Relaxed structures from a DFT study of Pt on Ga's site in GaAlAs2 (P-4m2)

They can include metastable forms and reference structures, such as a clean host or a free molecule. Learned potentials proposed many of the starting structures, and made any amorphous part.

A periodic cell (Al12As24Ga11Pt, charge +1), relaxed in r2SCAN:
48
Lattice="-4.0142 -8.0284 -5.6691 4.0142 -8.0284 5.6691 -8.0284 4.0142 5.6691" pbc="T T T"
Al -1.966 -10.031 -2.752
Al -6.036 -6.031 -2.782
Al -1.959 -6.016 -2.757
As -1.989 -12.081 -1.407
As -6.03 -8.025 -1.382
As -1.99 -8.024 -1.365
As -6.081 -4.002 -1.4
As -2.034 -3.972 -1.397
Ga -3.997 -12.053 0.005
Ga -4.017 -8.017 0.027
Ga -8.139 -4.012 0.021
Ga -4.051 -4.004 0.023
Ga -0.007 -3.924 -0.005
Pt -0.061 0.001 0.017
As 0.004 -10.085 1.402
As -4.013 -10.049 1.42
As -8.057 -6.022 1.426
As -4.018 -6.014 1.437
As -0.003 -5.983 1.404
As -8.042 -1.997 1.419
As -3.994 -1.992 1.431
As 0.039 -14.12 1.527
As 0.037 -1.933 1.524
Al -2 -10.056 2.822
Al -6.057 -10.015 2.768
Al -6.036 -6.019 2.823
Al -1.995 -6.015 2.827
Al -6.024 -1.997 2.816
Al -2.017 -1.994 2.884
As 2.1 -8.033 4.118
As -6.162 -12.043 4.194
As -6.01 -8.049 4.216
As -1.938 -8.041 4.213
As -6.028 -4.009 4.222
As -1.984 -4.028 4.248
As -6.05 0.019 4.225
Ga -3.972 -8.062 5.611
Ga -4.016 -4.012 5.624
Ga -7.997 -8.127 5.654
Ga 0.094 -8.032 5.663
Ga -8.001 -4.012 5.675
Ga -4.047 0.022 5.653
As -4.013 -6.044 7.007
As -4.027 -2.001 7.028
As 0.023 -6.022 7.096
Al -5.997 -6.071 8.422
Al -2.04 -6.052 8.434
Al -6.007 -1.966 8.432

A periodic cell (Al12As24Ga11Pt, charge +1, atomic moments summing to 1.2 μB), relaxed in r2SCAN:
48
Lattice="-4.0142 -8.0284 -5.6691 4.0142 -8.0284 5.6691 -8.0284 4.0142 5.6691" pbc="T T T"
Pt -4.006 -8.028 -5.65
Al -6.061 -6.032 -2.815
As -2.016 -12.05 -1.424
As -6.029 -8.027 -1.407
As -2.009 -8.029 -1.403
As -6.016 -4.007 -1.425
As -2.024 -4.005 -1.434
Ga -4.02 -8.024 0.009
Ga -8.021 -4.024 0.005
Ga -4.018 -4.014 0.004
As -4.013 -10.041 1.418
As 0.005 -10.046 1.426
As -8.022 -6.027 1.42
As -4.014 -6.019 1.419
As 0.002 -6.008 1.42
As -8.022 -2.006 1.411
As -4.019 -2.002 1.414
As -0.015 -14.081 1.458
As 0.003 -1.983 1.452
Al -6.028 -10.034 2.813
Al -2.009 -10.04 2.828
Al -10.004 -6.007 2.846
Al -6.018 -6.022 2.829
Al -2.008 -6.015 2.825
Al -10.007 -2.026 2.837
Al -6.023 -2.011 2.826
Al -2.036 -1.99 2.846
As -6.015 -8.04 4.234
As -2.004 -8.029 4.228
As -6.019 -4.016 4.236
As -1.999 -4.015 4.234
As -6.018 0.004 4.233
As -6.032 -12.049 4.258
As 2.024 -8.023 4.263
Ga -8.021 -8.051 5.632
Ga -4.009 -4.009 5.65
Ga -8.028 0.019 5.623
Ga -4.008 -8.036 5.652
Ga -0.007 -8.031 5.667
Ga -8.016 -4.01 5.653
Ga -0.004 -4.01 5.667
Ga -4.024 0 5.671
As -4.012 -6.02 7.063
As -0.008 -6.016 7.083
As -4.015 -2.015 7.078
Al -5.999 -6.03 8.48
Al -2.021 -6.033 8.478
Al -6.008 -1.991 8.484

A periodic cell (Al12As24Ga11Pt, charge +3), relaxed in r2SCAN:
48
Lattice="-4.0142 -8.0284 -5.6691 4.0142 -8.0284 5.6691 -8.0284 4.0142 5.6691" pbc="T T T"
Pt -4.004 -8.029 -5.598
Al -6.075 -6.039 -2.824
As -2.025 -12.027 -1.409
As -6.004 -8.038 -1.428
As -2.022 -8.04 -1.416
As -6.04 -4.015 -1.428
As -2.046 -4.033 -1.443
Ga -4.031 -12.016 0.005
Ga -4.018 -8.028 0.01
Ga -4.035 -4.037 0.001
Ga -8.02 -4.034 0.053
As -0.03 -14.009 1.377
As -4.023 -10.04 1.443
As -8.018 -6.052 1.413
As -4.004 -6.028 1.416
As 0.018 -6.047 1.442
As -0.006 -2.066 1.362
As -8.023 -1.997 1.407
As -4.018 -2.02 1.404
As 0.008 -10.01 1.46
Al -6.055 -9.986 2.813
Al -2.015 -10.039 2.838
Al -10.01 -6.006 2.814
Al -6.002 -6.011 2.816
Al -2 -6.01 2.821
Al -10.014 -2.049 2.807
Al -6.019 -2.034 2.81
Al -2.042 -1.999 2.823
As -5.99 -8.013 4.24
As -1.977 -8.021 4.226
As -6.02 -4.018 4.23
As -1.987 -4.009 4.227
As -6.014 -0.022 4.221
As -6.092 -12.041 4.288
As 2.078 -8.019 4.308
Ga -8.007 -7.94 5.589
Ga -8.014 -4.019 5.629
Ga -4.01 -3.994 5.626
Ga -8.034 -0.095 5.571
Ga -4.011 -0.005 5.637
Ga -3.979 -8.028 5.654
Ga -0.025 -8.023 5.731
As -4.013 -6.001 7.043
As -0.03 -5.984 7.103
As -4.008 -2.008 7.06
Al -5.972 -6.064 8.478
Al -2.065 -6.067 8.482
Al -5.973 -1.949 8.481

A periodic cell (Al12As24Ga11Pt, charge -1), relaxed in r2SCAN:
48
Lattice="-4.0142 -8.0284 -5.6691 4.0142 -8.0284 5.6691 -8.0284 4.0142 5.6691" pbc="T T T"
Al -6.066 -5.978 -2.781
Al -2.03 -6.017 -2.809
As -2.01 -12.059 -1.418
As -6.04 -7.997 -1.388
As -1.994 -8.017 -1.386
As -6.013 -3.964 -1.392
As -1.995 -3.963 -1.43
Ga -0.024 -12.147 0.035
Ga -4.014 -12.035 -0.001
Ga -8.037 -8.033 0.032
Ga -4.017 -8.014 0.018
Ga 0.01 -8.008 0.014
Ga -8.052 -4.013 -0.018
Ga -3.995 -3.975 0.007
As 0.009 -10.055 1.418
As -4.028 -10.031 1.426
As -8.013 -6.013 1.433
As -4.019 -5.999 1.428
As -0.023 -5.95 1.385
As -8.049 -2.01 1.433
As -3.995 -1.963 1.415
As -0.071 -14.15 1.522
As 0.095 -1.886 1.489
Al -2.006 -10.018 2.829
Al -2.009 -5.996 2.831
Al 1.963 -6.013 2.805
Al -6.018 -1.997 2.824
Al -1.971 -1.941 2.827
Al -6.033 -10.106 2.856
Al -9.98 -6.018 2.891
Al -6.025 -6.042 2.853
As -6.02 -12.119 4.246
As -2.031 -8.01 4.235
As 2.015 -7.966 4.222
As -6.022 -4.013 4.24
As -2 -3.98 4.225
As -6.006 0.014 4.236
As -6.051 -8.072 4.251
Ga 0.028 -8.005 5.603
Ga -4.037 -8.041 5.662
Ga -4.006 -4.011 5.658
Ga -8.006 0.128 5.666
As -4.008 -6.025 7.074
As 0.015 -6.027 7.062
As -4.027 -2.022 7.102
Al -6.007 -5.958 8.501
Al -1.972 -6.017 8.462
Pt -4.02 -3.995 11.32

A periodic cell (Al12As24Ga11Pt, charge -1, atomic moments summing to 1.3 μB), relaxed in r2SCAN:
48
Lattice="-4.0142 -8.0284 -5.6691 4.0142 -8.0284 5.6691 -8.0284 4.0142 5.6691" pbc="T T T"
Al -1.993 -10.056 -2.791
Al -5.99 -6.014 -2.83
Al -1.989 -5.994 -2.792
As -1.991 -12.082 -1.417
As -6.023 -8.023 -1.419
As -1.992 -8.025 -1.413
As -6.033 -4.005 -1.413
As -2 -3.976 -1.407
Ga 0.002 -12.12 0.026
Ga -4.008 -8.027 -0.001
Ga -8.091 -4.007 -0.024
Ga -4.013 -3.995 0.007
Ga -0.001 -3.938 0.029
As -0.006 -10.062 1.391
As -4.015 -10.042 1.412
As -8.041 -6.014 1.419
As -4.018 -6.018 1.421
As -0.012 -5.998 1.393
As -8.032 -2.007 1.421
As -3.993 -1.988 1.424
As 0.05 -14.093 1.481
As 0.047 -1.967 1.485
Al -6.03 -10.058 2.824
Al -2.002 -10.043 2.824
Al -6.034 -6.026 2.828
Al -2.003 -6.022 2.828
Al -6.015 -1.992 2.823
Al -1.975 -2.006 2.842
As 2.02 -8.033 4.144
As -6.098 -12.044 4.244
As -6.035 -8.044 4.229
As -2.001 -8.035 4.23
As -6.023 -4.01 4.232
As -2.005 -4.023 4.246
As -6.035 0.015 4.239
Ga -4.017 -8.043 5.645
Ga 0.057 -8.031 5.622
Pt 3.93 -8.032 5.671
Ga -8.025 -4.011 5.672
Ga -4.015 -4.023 5.664
Ga 0.013 -4.032 5.667
Ga -4.022 0.009 5.661
As -4.014 -6.039 7.067
As 0.022 -6.037 7.087
As -4.02 -2.005 7.069
Al -6.034 -6.025 8.465
Al -2.003 -6.006 8.489
Al -6.039 -2.013 8.467

A periodic cell (Al12As24Ga11Pt, charge -3), relaxed in r2SCAN:
48
Lattice="-4.0142 -8.0284 -5.6691 4.0142 -8.0284 5.6691 -8.0284 4.0142 5.6691" pbc="T T T"
Al -2.058 -10.09 -2.859
Al -5.956 -6.003 -2.879
Al -2.056 -5.989 -2.847
As -6.018 -8.034 -1.458
As -1.999 -8.038 -1.473
As -2.005 -12.093 -1.435
As -5.985 -4.006 -1.426
As -1.962 -4.004 -1.413
Ga -8.033 -4.001 -0.058
Ga -3.997 -8.031 -0.04
Ga -0.024 -8.048 -0.013
Ga -3.978 -3.995 -0.017
Ga -0.043 -12.114 0.065
Ga 0.008 -3.984 0.076
As 0.021 -14.109 1.401
As -4.02 -10.036 1.382
As -0.015 -10.049 1.394
As -0.014 -6.053 1.404
As -8.039 -6.018 1.409
As -4.024 -6.025 1.406
As -8.04 -2.017 1.431
As -4 -1.999 1.415
As 0.012 -1.983 1.403
Al -2.015 -10.04 2.815
Al -6.041 -6.046 2.831
Al -2.017 -6.048 2.828
Al -6.014 -1.994 2.824
Al -1.948 -2.037 2.8
Al -5.998 -10.087 2.858
Al 1.971 -10.009 2.852
Al 1.974 -6.11 2.859
As -5.999 -12.049 4.24
As 2.047 -8.067 4.245
As -2.06 -8.047 4.241
As -6.026 -4.02 4.235
As -2.028 -4.039 4.243
As -6.066 -8.047 4.25
As -6.024 0 4.253
Ga 0.04 -8.045 5.577
Ga -4.056 -8.037 5.672
Ga 0.006 -4.058 5.657
Ga -4.019 -4.038 5.693
Ga -4.002 -0.015 5.665
As 0.021 -6.068 7.07
As -4.02 -6.041 7.118
As -4.017 -2.022 7.11
Al -1.967 -5.986 8.523
Pt -3.979 -4.032 11.28

A periodic cell (Al12As24Ga11Pt, charge -2, atomic moments summing to 0.7 μB), relaxed in r2SCAN:
48
Lattice="-4.0142 -8.0284 -5.6691 4.0142 -8.0284 5.6691 -8.0284 4.0142 5.6691" pbc="T T T"
Al -2.022 -10.049 -2.819
Al -5.989 -6.002 -2.836
Al -2.022 -5.993 -2.819
As -2.008 -12.071 -1.427
As -6.032 -8.015 -1.415
As -1.993 -8.019 -1.425
As -5.984 -3.99 -1.416
As -1.978 -3.98 -1.411
Ga -0.028 -12.132 0.044
Ga -8.026 -8.026 0.028
Ga -4.005 -8.018 -0.011
Ga -0.008 -8.021 0.012
Ga -8.022 -3.995 -0.037
Ga -3.986 -3.981 0.003
Ga 0.01 -3.918 0.051
As -0.003 -10.056 1.403
As -4.009 -10.026 1.4
As -8.033 -6 1.429
As -4.023 -6.009 1.422
As -0.014 -5.993 1.407
As -8.03 -2.004 1.437
As -4.007 -1.978 1.428
As 0.012 -14.134 1.457
As 0.015 -1.918 1.464
Al -5.996 -10.076 2.848
Al -2.005 -10.026 2.829
Al 1.985 -9.996 2.845
Al 1.975 -6.068 2.847
Al -6.036 -6.029 2.847
Al -2.014 -6.02 2.837
Al -6.016 -1.982 2.843
Al -1.979 -1.998 2.838
As -5.983 -12.039 4.246
As -6.053 -8.045 4.25
As -2.053 -8.025 4.247
As 1.995 -8.034 4.24
As -6.026 -4.007 4.249
As -2.021 -4.016 4.252
As -6.017 0.025 4.26
Ga 0.014 -8.023 5.608
Ga -4.05 -8.028 5.677
Ga -4.018 -4.021 5.69
Ga 0.004 -4.031 5.668
As -4.014 -6.025 7.113
As 0.019 -6.041 7.083
As -4.018 -2.014 7.116
Al -1.97 -5.977 8.514
Pt -4.005 -4.014 11.272

A periodic cell (Al12As24Ga11Pt, atomic moments summing to 0.6 μB), relaxed in r2SCAN:
48
Lattice="-4.0142 -8.0284 -5.6691 4.0142 -8.0284 5.6691 -8.0284 4.0142 5.6691" pbc="T T T"
Al -6.032 -6.027 -2.802
As -1.999 -12.082 -1.422
As -6.034 -8.021 -1.39
As -1.988 -8.025 -1.379
As -6.036 -4.003 -1.411
As -2.016 -3.971 -1.418
Ga -4.015 -8.023 0.017
Ga -8.091 -4.016 -0.021
Ga -4.021 -3.996 0.012
As 0 -10.084 1.396
As -4.013 -10.047 1.414
As -8.035 -6.014 1.422
As -4.018 -6.013 1.426
As -0.011 -5.973 1.391
As -8.029 -2.01 1.415
As -3.997 -1.985 1.422
As 0.029 -14.14 1.519
As 0.052 -1.919 1.519
Al -6.034 -10.064 2.804
Al -2.002 -10.049 2.821
Al -6.03 -6.029 2.83
Al -2.002 -6.016 2.824
Al -6.019 -1.996 2.821
Al -9.985 -6.02 2.9
Al -9.992 -2.004 2.888
Al -2.004 -1.983 2.86
As -6.103 -12.058 4.243
As -6.022 -8.061 4.221
As -1.994 -8.036 4.22
As 2.018 -8.02 4.153
As -6.02 -4.013 4.229
As -1.993 -4.019 4.237
As -6.032 0.021 4.229
Ga -4.007 -8.05 5.637
Ga 0.044 -8.032 5.627
Ga -4.009 -4.015 5.645
Ga -8.015 -8.137 5.659
Pt 3.924 -8.032 5.679
Ga -8.006 -4.01 5.675
Ga 0.011 -4.027 5.667
Ga -4.037 0.012 5.672
Ga -8.027 0.104 5.662
As -4.009 -6.036 7.046
As 0.018 -6.035 7.08
As -4.021 -2.01 7.06
Al -6.016 -6.027 8.447
Al -6.032 -1.996 8.446
Al -2.008 -6.016 8.463

A periodic cell (Al12As24Ga11Pt, atomic moments summing to 1.9 μB), relaxed in r2SCAN:
48
Lattice="-4.0142 -8.0284 -5.6691 4.0142 -8.0284 5.6691 -8.0284 4.0142 5.6691" pbc="T T T"
Pt -4.006 -8.027 -5.644
Al -6.028 -6.018 -2.839
As -2.01 -12.045 -1.422
As -6.02 -8.028 -1.433
As -2.009 -8.029 -1.433
As -6.02 -4.008 -1.426
As -2.006 -4.014 -1.425
Ga -4.012 -8.027 -0.007
Ga -8.03 -4.016 0.001
Ga -4.013 -4.011 -0.003
As -0.002 -14.028 1.424
As -4.015 -10.035 1.415
As 0.003 -10.028 1.427
As -8.025 -6.026 1.415
As -4.012 -6.021 1.413
As 0.003 -6.034 1.425
As -8.027 -2.006 1.417
As -4.016 -2.005 1.415
As -0.001 -2.032 1.421
Al -6.025 -10.031 2.831
Al -2.009 -10.034 2.831
Al -10.032 -6.024 2.826
Al -6.018 -6.02 2.826
Al -2.008 -6.022 2.83
Al -10.032 -2.006 2.826
Al -6.02 -2.009 2.826
Al -2.011 -2.009 2.829
As -6.029 -12.041 4.248
As -6.022 -8.025 4.238
As -2.011 -8.029 4.238
As -6.021 -4.014 4.236
As -2.01 -4.018 4.24
As -6.022 -0.005 4.237
As 2.025 -8.032 4.256
Ga -8.027 -8.018 5.659
Ga -4.016 -8.03 5.664
Ga 0.004 -8.03 5.665
Ga -8.028 -4.016 5.655
Ga -4.015 -4.014 5.666
Ga -0.003 -4.015 5.666
Ga -8.024 -0.015 5.66
Ga -4.014 -0.002 5.66
As -4.016 -6.022 7.081
As -0.006 -6.019 7.087
As -4.015 -2.008 7.084
Al -6.011 -6.027 8.503
Al -2.016 -6.024 8.502
Al -6.011 -2.005 8.505

A periodic cell (Al12As24Ga11Pt, charge +2, atomic moments summing to 0.6 μB), relaxed in r2SCAN:
48
Lattice="-4.0142 -8.0284 -5.6691 4.0142 -8.0284 5.6691 -8.0284 4.0142 5.6691" pbc="T T T"
Al -6.053 -6.041 -2.807
As -2.004 -12.057 -1.404
As -6.018 -8.033 -1.402
As -2.008 -8.034 -1.383
As -6.055 -4.013 -1.417
As -2.041 -4.001 -1.418
Ga -4.013 -12.032 0.003
Ga -4.021 -8.023 0.025
Ga -8.071 -4.022 0.039
Ga -4.043 -4.024 0.014
Pt -0.029 -0.006 0.042
As -4.02 -10.048 1.437
As 0.004 -10.044 1.43
As -8.033 -6.035 1.421
As -4.011 -6.022 1.43
As 0.003 -6.01 1.421
As -8.028 -1.996 1.414
As -4.007 -2.005 1.416
As 0.021 -14.066 1.456
As 0.031 -2.003 1.452
Al -6.061 -10 2.797
Al -2.008 -10.048 2.832
Al -6.019 -6.014 2.822
Al -1.999 -6.013 2.826
Al -6.02 -2.014 2.816
Al -9.993 -6.012 2.875
Al -9.992 -2.027 2.868
Al -2.03 -1.994 2.851
As -6.003 -8.03 4.231
As -1.964 -8.032 4.221
As 2.076 -8.023 4.206
As -6.024 -4.012 4.227
As -1.984 -4.016 4.236
As -6.029 0 4.228
As -6.117 -12.041 4.256
Ga -8.001 -8.034 5.629
Ga -3.978 -8.043 5.635
Ga -4.013 -4.002 5.625
Ga -8.035 0.002 5.616
Ga 0.025 -8.025 5.697
Ga -8.007 -4.01 5.654
Ga -4.028 0.008 5.652
As -4.016 -6.019 7.028
As -4.02 -2.008 7.048
As -0.006 -5.999 7.1
Al -5.991 -6.065 8.452
Al -2.056 -6.058 8.462
Al -5.998 -1.958 8.457

A periodic cell (Al12As24Ga11Pt, charge -3), relaxed in r2SCAN:
48
Lattice="-4.0142 -8.0284 -5.6691 4.0142 -8.0284 5.6691 -8.0284 4.0142 5.6691" pbc="T T T"
Al -2.112 -10.036 -2.919
Al -5.986 -5.966 -2.871
Al -2.1 -6.012 -2.871
As -2.012 -12.051 -1.46
As -2.008 -8.025 -1.462
As -6.039 -7.991 -1.447
As -1.99 -4.068 -1.408
As -6.026 -3.973 -1.414
Ga -0.076 -11.975 0.039
Ga -8.043 -8.008 0.006
Ga -4.008 -7.993 -0.044
Ga -8.07 -3.968 -0.04
Ga -4.01 -3.986 -0.008
Ga -0.043 -7.903 0.061
Ga -0.023 -3.962 0.129
As -0.028 -1.765 1.239
As -0.036 -14.008 1.356
As -3.966 -10.011 1.36
As -0.022 -9.979 1.394
As -8.044 -5.984 1.413
As -4.011 -6.003 1.423
As -8.065 -1.979 1.43
As 0.165 -5.971 1.545
As -4.063 -2.014 1.475
Al 1.957 -10.13 2.816
Al -5.935 -10.036 2.807
Al -1.999 -10.007 2.83
Al -6.04 -6.003 2.841
Al -1.942 -6.001 2.793
Al -1.935 -1.959 2.762
Al -6.063 -1.983 2.873
As -6.018 -11.987 4.207
As 1.654 -8.259 4.2
As -6.088 -8.011 4.234
As -2.129 -8.004 4.239
As -2.013 -3.978 4.208
As -6.061 -3.997 4.267
As -6.05 0.037 4.265
Ga 0.004 -4.033 5.635
Ga -0.155 -8.058 5.703
Ga -4.103 -7.999 5.67
Ga -4.021 -3.988 5.668
As -4.031 -5.998 7.108
As -0.012 -6.028 7.083
As -3.949 -1.998 7.099
Al -1.997 -5.959 8.53
Al -5.384 -2.253 9.101
Pt -4.236 -3.67 10.882

A periodic cell (Al24As48Ga23Pt, atomic moments summing to 0.6 μB), relaxed in r2SCAN:
96
Lattice="8.0284 0 -11.3381 4.0142 12.0426 -5.6691 8.0284 4.0142 11.3381" pbc="T T T"
Al 10.071 10.078 -14.196
As 10.062 8.036 -12.794
As 14.051 12.046 -12.737
As 10.037 12.053 -12.74
Ga 12.04 8.02 -11.333
Ga 12.044 12.041 -11.318
As 8.067 10.004 -9.965
As 8.029 6.019 -9.927
As 12.03 6.004 -9.924
As 12.046 10.03 -9.907
As 16.085 14.068 -9.898
As 7.906 2.056 -9.815
Al 9.983 1.996 -8.498
Al 10.028 6.006 -8.504
Al 10.036 10.024 -8.503
Al 14.056 10.04 -8.502
Al 14.069 14.051 -8.493
As 5.956 11.885 -7.18
As 10.018 4.007 -7.079
As 6.027 8.001 -7.099
As 10.03 8.015 -7.092
As 14.045 8.026 -7.103
As 9.998 12.032 -7.09
As 14.051 12.044 -7.083
As 5.979 4.048 -7.02
Ga 12.034 4.015 -5.672
Ga 8.025 8.009 -5.674
Ga 12.042 8.026 -5.68
Ga 4.04 8.06 -5.651
Ga 7.954 11.998 -5.684
Ga 12.024 12.043 -5.678
Ga 16.078 12.056 -5.674
Ga 3.978 4.034 -5.611
Ga 8.016 4.012 -5.646
As 12.041 10.036 -4.259
As 16.061 10.041 -4.259
As 4.069 10.106 -4.289
As 12.034 14.049 -4.251
As 16.083 14.07 -4.257
As 3.989 1.991 -4.219
As 8.032 2.006 -4.223
As 4.007 6.043 -4.213
As 8.031 6.019 -4.227
As 12.044 6.022 -4.247
As 8.021 10.014 -4.248
Al 14.067 6.038 -2.851
Al 10.033 10.027 -2.85
Al 14.052 10.036 -2.856
Al 14.06 14.057 -2.857
Al 6.011 2 -2.824
Al 6.022 6.014 -2.815
Al 10.045 6.019 -2.827
Al 6.034 10.039 -2.813
Al 18.053 10.016 -2.823
As 14.063 12.044 -1.455
As 1.978 3.977 -1.416
As 6.027 4.006 -1.409
As 10.081 4.018 -1.412
As 14.177 4.045 -1.407
As 6.021 8.026 -1.406
As 10.034 8.031 -1.425
As 14.041 8.037 -1.434
As 10.028 12.034 -1.444
Pt 0.106 0.141 0.043
Ga 3.996 3.988 -0.007
Ga 8.055 4.013 0.004
Ga 12.124 4.041 0.002
Ga 8.037 8.037 0.005
Ga 12.038 8.039 -0.007
Ga 16.021 8.011 0.016
Ga 12.048 12.031 -0.046
Ga 16.078 12.024 -0.044
Ga 8.043 12.052 0.012
Ga 16.047 16.052 0.002
As 3.962 1.977 1.407
As 8.025 6.027 1.422
As 12.043 6.041 1.426
As 8.041 10.044 1.43
As 12.047 10.045 1.409
As 12.051 14.031 1.371
Al 14.08 13.951 2.737
Al 5.99 1.994 2.808
Al 6.01 6.014 2.823
Al 10.033 6.03 2.828
Al 14.048 10.018 2.832
Al 10.052 10.052 2.837
Al 10.091 14.066 2.84
Al 13.98 6.075 2.928
As 6.002 4.003 4.227
As 10.038 4.018 4.231
As 10.043 8.039 4.243
As 10.063 12.058 4.251
Ga 8.021 4.008 5.637
Ga 8.029 8.043 5.644
As 8.022 6.027 7.053
Al 9.986 5.971 8.514

A periodic cell (Al24As48Ga23Pt, charge +1, atomic moments summing to 1.2 μB), relaxed in r2SCAN:
96
Lattice="8.0284 0 -11.3381 4.0142 12.0426 -5.6691 8.0284 4.0142 11.3381" pbc="T T T"
As 10.047 8.037 -12.778
As 10.033 12.042 -12.743
As 14.061 12.044 -12.74
Ga 12.04 8.035 -11.341
Ga 12.046 12.041 -11.33
As 7.984 1.976 -9.898
As 8.029 6.002 -9.924
As 12.042 6.019 -9.933
As 8.038 10.023 -9.931
As 12.041 10.036 -9.916
As 16.061 14.059 -9.909
Al 10.036 1.983 -8.506
Al 10.04 6.013 -8.517
Al 10.035 10.027 -8.506
Al 14.051 10.036 -8.509
Al 14.051 14.048 -8.5
As 6.014 4.023 -7.08
As 10.019 4.007 -7.104
As 6.033 8.016 -7.099
As 10.033 8.018 -7.1
As 14.047 8.03 -7.1
As 6.008 11.985 -7.083
As 10.034 12.038 -7.102
As 14.047 12.039 -7.095
Ga 8.023 4.002 -5.667
Ga 12.038 4.005 -5.685
Ga 8.037 8.021 -5.674
Ga 12.041 8.028 -5.683
Ga 8.037 12.025 -5.657
Ga 12.041 12.045 -5.672
Ga 16.054 12.043 -5.676
As 8.03 6.015 -4.257
As 12.02 6.016 -4.27
As 12.047 10.034 -4.26
As 16.058 10.037 -4.257
As 12.042 14.051 -4.254
As 16.067 14.057 -4.261
As 4.002 2 -4.235
As 8.026 2.001 -4.241
As 4.016 6.04 -4.245
As 8.044 10.024 -4.248
As 4.074 10.076 -4.241
Al 14.037 6.054 -2.876
Al 6.015 2.01 -2.831
Al 6.03 6.023 -2.84
Al 10.03 6.025 -2.837
Al 6.075 10.037 -2.801
Al 10.052 10.032 -2.839
Al 14.051 10.04 -2.85
Al 18.058 10.038 -2.844
Al 10.035 14.046 -2.842
Al 14.053 14.056 -2.849
Al 18.062 14.081 -2.845
As 2.005 4.006 -1.428
As 6.017 4.018 -1.425
As 10.033 4.018 -1.431
As 14.062 4.061 -1.43
As 6.024 8.017 -1.411
As 10.036 8.031 -1.425
As 14.038 8.032 -1.431
As 10.039 12.04 -1.431
As 14.05 12.046 -1.439
Ga 4.012 4.006 -0.004
Ga 8.026 4.016 -0.001
Ga 12.036 4.028 0
Ga 8.039 8.028 0.004
Ga 12.034 8.033 -0.003
Ga 16.045 8.012 -0.027
Ga 8.05 12.044 0.012
Ga 12.044 12.039 -0.015
Ga 16.052 12.034 -0.024
As 4.007 1.997 1.414
As 8.023 6.019 1.419
As 12.035 6.027 1.417
As 8.035 10.036 1.424
As 12.039 10.039 1.413
As 12.044 14.05 1.402
Al 6.015 6.024 2.827
Al 10.028 6.026 2.83
Al 10.04 10.042 2.835
Al 14.043 10.026 2.821
Al 14.047 14.008 2.799
Al 10.057 14.06 2.83
Al 14.004 6.02 2.865
As 6.015 4.012 4.233
As 10.034 4.016 4.235
As 10.03 8.033 4.244
As 10.039 12.057 4.247
Ga 8.024 4.014 5.649
Ga 12.054 12.062 5.646
Ga 12.026 4.011 5.669
Ga 8.02 8.034 5.659
Ga 12.021 8.034 5.674
As 8.022 6.019 7.074
Al 10.002 6.013 8.506
Pt 8.028 4.018 11.33

A periodic cell (Al24As48Ga23Pt, charge -1, atomic moments summing to 1.3 μB), relaxed in r2SCAN:
96
Lattice="8.0284 0 -11.3381 4.0142 12.0426 -5.6691 8.0284 4.0142 11.3381" pbc="T T T"
Al 10.037 6.018 -14.161
Al 10.064 10.048 -14.2
As 10.035 8.041 -12.767
As 10.037 12.046 -12.764
As 14.039 12.04 -12.774
Ga 8.043 3.998 -11.283
Ga 8.032 8.043 -11.334
Ga 12.042 8.033 -11.346
Ga 12.039 12.046 -11.343
As 16.033 14.023 -9.952
As 8.034 6.045 -9.907
As 12.044 6.027 -9.917
As 8.019 10.044 -9.909
As 12.041 10.038 -9.917
As 8.097 2.049 -9.82
Al 6.06 2.021 -8.498
Al 6.025 6.03 -8.494
Al 10.04 6.035 -8.493
Al 10.031 10.05 -8.503
Al 14.051 10.034 -8.507
Al 10.066 2.053 -8.448
As 6.015 4.026 -7.074
As 6.008 8.038 -7.09
As 10.031 8.046 -7.088
As 14.051 8.028 -7.091
As 5.94 12.029 -7.053
As 10.024 12.05 -7.082
As 14.05 12.042 -7.093
As 10.066 4.054 -7.046
Ga 4.023 0.002 -5.666
Ga 4.013 4.021 -5.655
Ga 8.03 4.025 -5.663
Ga 8.014 8.042 -5.67
Ga 12.039 8.028 -5.668
Ga 4.002 8.067 -5.653
Ga 12.04 12.042 -5.671
Ga 16.065 12.035 -5.674
Ga 7.974 12.051 -5.689
Ga 12.06 4.035 -5.636
As 4.011 10.105 -4.308
As 16.068 14.046 -4.257
As 4.002 2.007 -4.238
As 8.021 2.01 -4.247
As 4.006 6.031 -4.244
As 8.023 6.033 -4.24
As 12.059 6.04 -4.223
As 8.021 10.047 -4.248
As 12.052 10.033 -4.243
As 16.062 10.024 -4.25
As 12.049 14.049 -4.247
Al 5.987 10.049 -2.869
Al 1.996 1.98 -2.805
Al 6.014 2.007 -2.833
Al 10.033 2.008 -2.843
Al 6.012 6.03 -2.831
Al 10.036 6.02 -2.833
Al 14.068 5.981 -2.809
Al 10.033 10.031 -2.844
Al 14.062 10.009 -2.824
Al 14.065 14.042 -2.843
As 14.058 3.926 -1.491
As 1.998 4.01 -1.412
As 6.013 4.018 -1.421
As 10.035 4.012 -1.423
As 6.021 8.044 -1.429
As 10.044 8.027 -1.42
As 14.079 8.003 -1.405
As 10.034 12.036 -1.43
As 14.058 12.033 -1.43
Ga 4.004 4.009 0.005
Ga 8.026 4.011 -0.006
Ga 12.089 3.997 -0.041
Pt 15.959 4.149 0.022
Ga 8.029 8.021 -0.006
Ga 12.063 8.011 0.002
Ga 8.011 12.023 -0.025
Ga 12.047 12.031 -0.012
As 4.013 2.006 1.43
As 8.039 6.015 1.423
As 12.078 5.998 1.412
As 8.031 10.026 1.417
As 12.05 10.025 1.418
As 12.041 14.033 1.405
Al 6.022 2.007 2.83
Al 6.026 6.021 2.833
Al 10.065 6.005 2.821
Al 10.041 10.021 2.832
Al 10.007 14.008 2.783
Al 14.031 14.072 2.848
As 6.023 4.015 4.249
As 10.045 4.005 4.245
As 10.043 8.012 4.241
As 10.037 12.027 4.235
Ga 8.034 4.008 5.666
Ga 8.035 8.013 5.669
As 8.034 6.011 7.092
